Relaxed structures from a DFT study of the 90° Shockley partial in GaP (F-43m)

They can include metastable forms and reference structures, such as a clean host or a free molecule. Learned potentials proposed many of the starting structures, and made any amorphous part.

A clean dipole's atoms and cell (144 Ga and 144 P atoms), relaxed in r2SCAN:
288
Lattice="18.9754 -18.9358 -0.1079 21.0053 18.9358 -0.183 0 0 7.7104" pbc="T T T"
P 35.391 2.738 -0.252
P 28.417 2.736 -0.199
P 30.753 5.878 -0.151
Ga 33.004 6.691 -0.228
P 26.299 9.112 -0.192
Ga 21.817 9.863 -0.173
Ga 28.539 9.933 -0.194
P 21.781 12.224 -0.163
Ga 23.996 13.03 -0.173
P 23.877 15.388 -0.161
Ga 19.421 16.167 -0.162
P 21.1 -16.168 -0.077
Ga 16.635 -15.387 -0.089
P 16.519 -13.026 -0.092
P 23.181 -13.004 -0.117
Ga 18.751 -12.229 -0.109
Ga 25.369 -12.179 -0.139
P 12.001 -9.847 -0.054
Ga 30.741 3.486 -0.09
Ga 15.207 9.791 -0.114
P 15.184 12.13 -0.061
Ga 17.361 12.955 -0.131
P 17.266 15.314 -0.123
P 7.533 -6.615 -0.008
Ga 9.776 -5.734 -0.027
P 9.777 -3.322 0.007
Ga 31.851 -2.911 0.008
Ga 5.087 -2.727 0.029
P 8.613 2.88 0.028
Ga 4.322 3.574 0.031
Ga 2.465 0.411 0.076
P 4.699 -0.382 0.163
Ga 9.087 0.579 0.455
P 31.266 -0.602 0.554
Ga 11.415 0.573 1.346
P 29.191 -0.587 1.428
P 34.8 -0.461 1.602
P 15.865 -0.399 1.61
Ga 39.087 0.401 1.611
P 28.641 -9.82 1.711
P 30.852 -6.776 1.716
P 24.269 -6.698 1.736
Ga 19.884 -5.912 1.748
Ga 26.482 -5.937 1.715
P 26.542 -3.584 1.707
P 13.25 -3.49 1.733
P 20.003 -3.55 1.721
Ga 28.75 -2.898 1.676
Ga 35.135 -2.827 1.685
Ga 15.546 -2.745 1.719
Ga 22.235 -2.737 1.715
P 22.505 -0.381 1.696
Ga 18.11 0.386 1.665
Ga 24.74 0.436 1.687
P 18.351 2.743 1.721
P 25.017 2.788 1.714
Ga 34.261 3.548 1.716
Ga 14.011 3.582 1.731
Ga 20.576 3.552 1.719
Ga 27.283 3.573 1.706
P 20.68 5.913 1.743
P 27.373 5.939 1.727
Ga 22.904 6.722 1.733
P 22.939 9.085 1.75
P 29.653 9.11 1.736
Ga 25.166 9.891 1.741
P 17.761 -16.177 1.841
Ga 19.983 -15.375 1.843
P 19.865 -13.016 1.822
Ga 15.401 -12.222 1.84
Ga 22.079 -12.219 1.808
P 15.375 -9.855 1.82
P 22.041 -9.858 1.778
Ga 17.613 -9.069 1.794
Ga 24.247 -9.052 1.758
P 17.65 -6.706 1.763
Ga 33.056 -6.042 1.758
Ga 13.169 -5.857 1.785
P 32.026 2.711 1.85
P 11.813 2.878 1.759
P 14.076 5.932 1.768
Ga 16.283 6.684 1.771
Ga 29.625 6.725 1.754
Ga 9.685 6.778 1.809
P 16.302 9.033 1.808
Ga 11.89 9.82 1.81
Ga 18.505 9.823 1.771
P 18.47 12.176 1.783
P 25.139 12.257 1.751
Ga 20.66 13.007 1.765
P 20.535 15.37 1.766
Ga 22.73 16.18 1.766
P 13.165 -13.02 1.877
Ga 10.883 -9 1.882
P 10.898 -6.6 1.885
Ga 6.364 -5.856 1.926
P 33.01 -3.698 1.853
P 6.275 -3.494 1.947
Ga 7.561 3.659 1.949
P 7.487 6.002 1.898
Ga 8.502 -2.605 1.977
P 1.361 -0.399 1.97
P 5.407 2.78 1.965
Ga 5.77 0.423 2.109
Ga 32.661 0.418 2.147
P 8.005 -0.304 2.336
P 12.521 -0.307 3.335
P 25.919 -0.383 3.548
Ga 14.775 0.391 3.521
Ga 28.222 0.408 3.5
Ga 35.909 0.378 3.486
Ga 27.56 -9.043 3.644
P 27.577 -6.69 3.643
Ga 29.796 -5.953 3.64
P 29.844 -3.582 3.639
P 23.313 -3.53 3.642
Ga 18.908 -2.759 3.647
Ga 25.535 -2.732 3.629
P 19.182 -0.404 3.605
P 38.115 -0.42 3.576
Ga 21.416 0.413 3.617
P 35.419 2.716 3.625
P 21.67 2.769 3.647
P 28.454 2.756 3.605
Ga 23.912 3.583 3.643
Ga 33.006 6.702 3.627
P 23.185 -12.998 3.737
Ga 25.375 -12.166 3.716
P 18.722 -9.863 3.723
P 25.348 -9.814 3.685
Ga 14.25 -9.056 3.75
Ga 20.945 -9.065 3.705
P 14.283 -6.683 3.715
P 20.981 -6.702 3.677
Ga 16.538 -5.912 3.69
Ga 23.198 -5.894 3.663
P 16.651 -3.551 3.651
Ga 12.144 -2.626 3.658
P 15.051 2.752 3.65
Ga 17.265 3.527 3.654
Ga 30.757 3.495 3.722
Ga 10.774 3.702 3.711
P 17.366 5.888 3.69
P 24.017 5.945 3.662
P 30.76 5.885 3.674
P 10.778 6.029 3.723
Ga 12.999 6.716 3.703
Ga 19.576 6.691 3.675
Ga 26.259 6.74 3.659
P 12.995 9.054 3.725
P 19.607 9.052 3.697
P 26.299 9.114 3.668
Ga 15.202 9.81 3.741
Ga 21.817 9.864 3.68
Ga 28.54 9.933 3.667
P 21.778 12.227 3.691
Ga 17.365 12.942 3.709
Ga 23.994 13.032 3.681
P 17.263 15.291 3.703
P 23.873 15.391 3.692
Ga 19.426 16.15 3.703
P 21.096 -16.167 3.773
Ga 16.642 -15.379 3.784
P 16.525 -13.02 3.768
Ga 18.755 -12.225 3.75
P 12.002 -9.841 3.804
Ga 9.777 -5.735 3.828
Ga 32.062 -2.887 3.841
P 15.169 12.157 3.794
P 7.534 -6.615 3.85
P 9.778 -3.323 3.862
Ga 5.083 -2.725 3.882
Ga 2.432 0.408 3.921
P 8.614 2.879 3.884
Ga 4.321 3.576 3.883
P 4.678 -0.381 4.01
Ga 9.093 0.579 4.312
P 32.642 -0.591 4.376
Ga 11.418 0.573 5.202
P 34.708 -0.599 5.264
Ga 35.153 -2.92 5.537
P 15.861 -0.399 5.468
P 22.531 -0.383 5.523
P 29.081 -0.443 5.495
Ga 18.103 0.387 5.528
Ga 24.785 0.426 5.487
Ga 39.136 0.411 5.52
P 22.048 -9.851 5.632
P 28.639 -9.827 5.564
Ga 17.601 -9.084 5.65
Ga 24.253 -9.042 5.611
P 30.851 -6.796 5.553
P 17.644 -6.716 5.619
P 24.279 -6.685 5.59
Ga 33.047 -6.054 5.644
Ga 13.168 -5.855 5.641
Ga 19.88 -5.917 5.603
Ga 26.492 -5.91 5.569
P 20.002 -3.553 5.575
P 13.249 -3.489 5.589
P 26.573 -3.549 5.559
Ga 28.786 -2.806 5.562
Ga 15.545 -2.744 5.575
Ga 22.236 -2.738 5.565
P 18.347 2.743 5.579
P 25.039 2.781 5.557
P 11.814 2.879 5.615
Ga 34.179 3.442 5.555
Ga 27.318 3.547 5.561
Ga 14.013 3.584 5.588
Ga 20.571 3.552 5.575
P 14.076 5.935 5.627
P 20.679 5.913 5.599
P 27.385 5.922 5.578
Ga 16.284 6.685 5.622
Ga 22.9 6.726 5.591
Ga 29.639 6.702 5.608
P 22.937 9.089 5.605
P 29.658 9.096 5.591
Ga 18.503 9.833 5.629
Ga 25.164 9.896 5.596
P 18.464 12.19 5.643
P 25.138 12.261 5.605
Ga 20.661 13.002 5.624
P 20.54 15.363 5.628
Ga 22.734 16.177 5.626
P 17.785 -16.171 5.703
Ga 20 -15.367 5.701
P 13.115 -13.091 5.726
P 19.875 -13.009 5.677
Ga 15.367 -12.261 5.695
Ga 22.087 -12.212 5.662
P 15.359 -9.882 5.675
Ga 10.883 -8.998 5.738
P 10.897 -6.599 5.742
P 31.833 2.673 5.698
Ga 9.682 6.773 5.66
P 16.302 9.035 5.657
Ga 11.89 9.804 5.651
Ga 6.362 -5.852 5.78
P 32.992 -3.715 5.786
P 6.273 -3.491 5.8
Ga 8.501 -2.604 5.831
P 5.402 2.778 5.819
Ga 7.558 3.656 5.802
P 7.485 5.999 5.752
P 1.389 -0.4 5.857
Ga 5.762 0.42 5.956
Ga 31.233 0.38 5.999
P 8.001 -0.303 6.186
P 12.52 -0.307 7.192
Ga 35.67 0.39 7.334
P 37.967 -0.416 7.378
Ga 14.771 0.391 7.378
Ga 27.974 0.402 7.379
P 25.331 -9.834 7.54
Ga 27.538 -9.078 7.497
P 20.978 -6.705 7.532
P 27.536 -6.741 7.495
Ga 29.759 -6.076 7.483
Ga 16.539 -5.912 7.544
Ga 23.196 -5.898 7.517
P 29.736 -3.754 7.474
P 16.654 -3.55 7.505
P 23.303 -3.537 7.497
Ga 18.912 -2.758 7.5
Ga 25.522 -2.744 7.484
Ga 12.143 -2.627 7.514
P 19.202 -0.404 7.454
P 25.766 -0.385 7.455
Ga 21.448 0.411 7.462
P 15.051 2.75 7.506
P 21.676 2.769 7.496
Ga 17.264 3.53 7.511
Ga 23.92 3.574 7.489
P 17.364 5.892 7.545
P 24.02 5.939 7.511
Ga 19.575 6.69 7.53
Ga 26.261 6.737 7.506
P 19.608 9.05 7.549
P 18.72 -9.866 7.577
Ga 14.249 -9.058 7.603
Ga 20.945 -9.068 7.558
P 14.283 -6.684 7.569
Ga 10.773 3.704 7.566
P 10.776 6.032 7.579
Ga 12.995 6.725 7.56
P 12.99 9.066 7.584
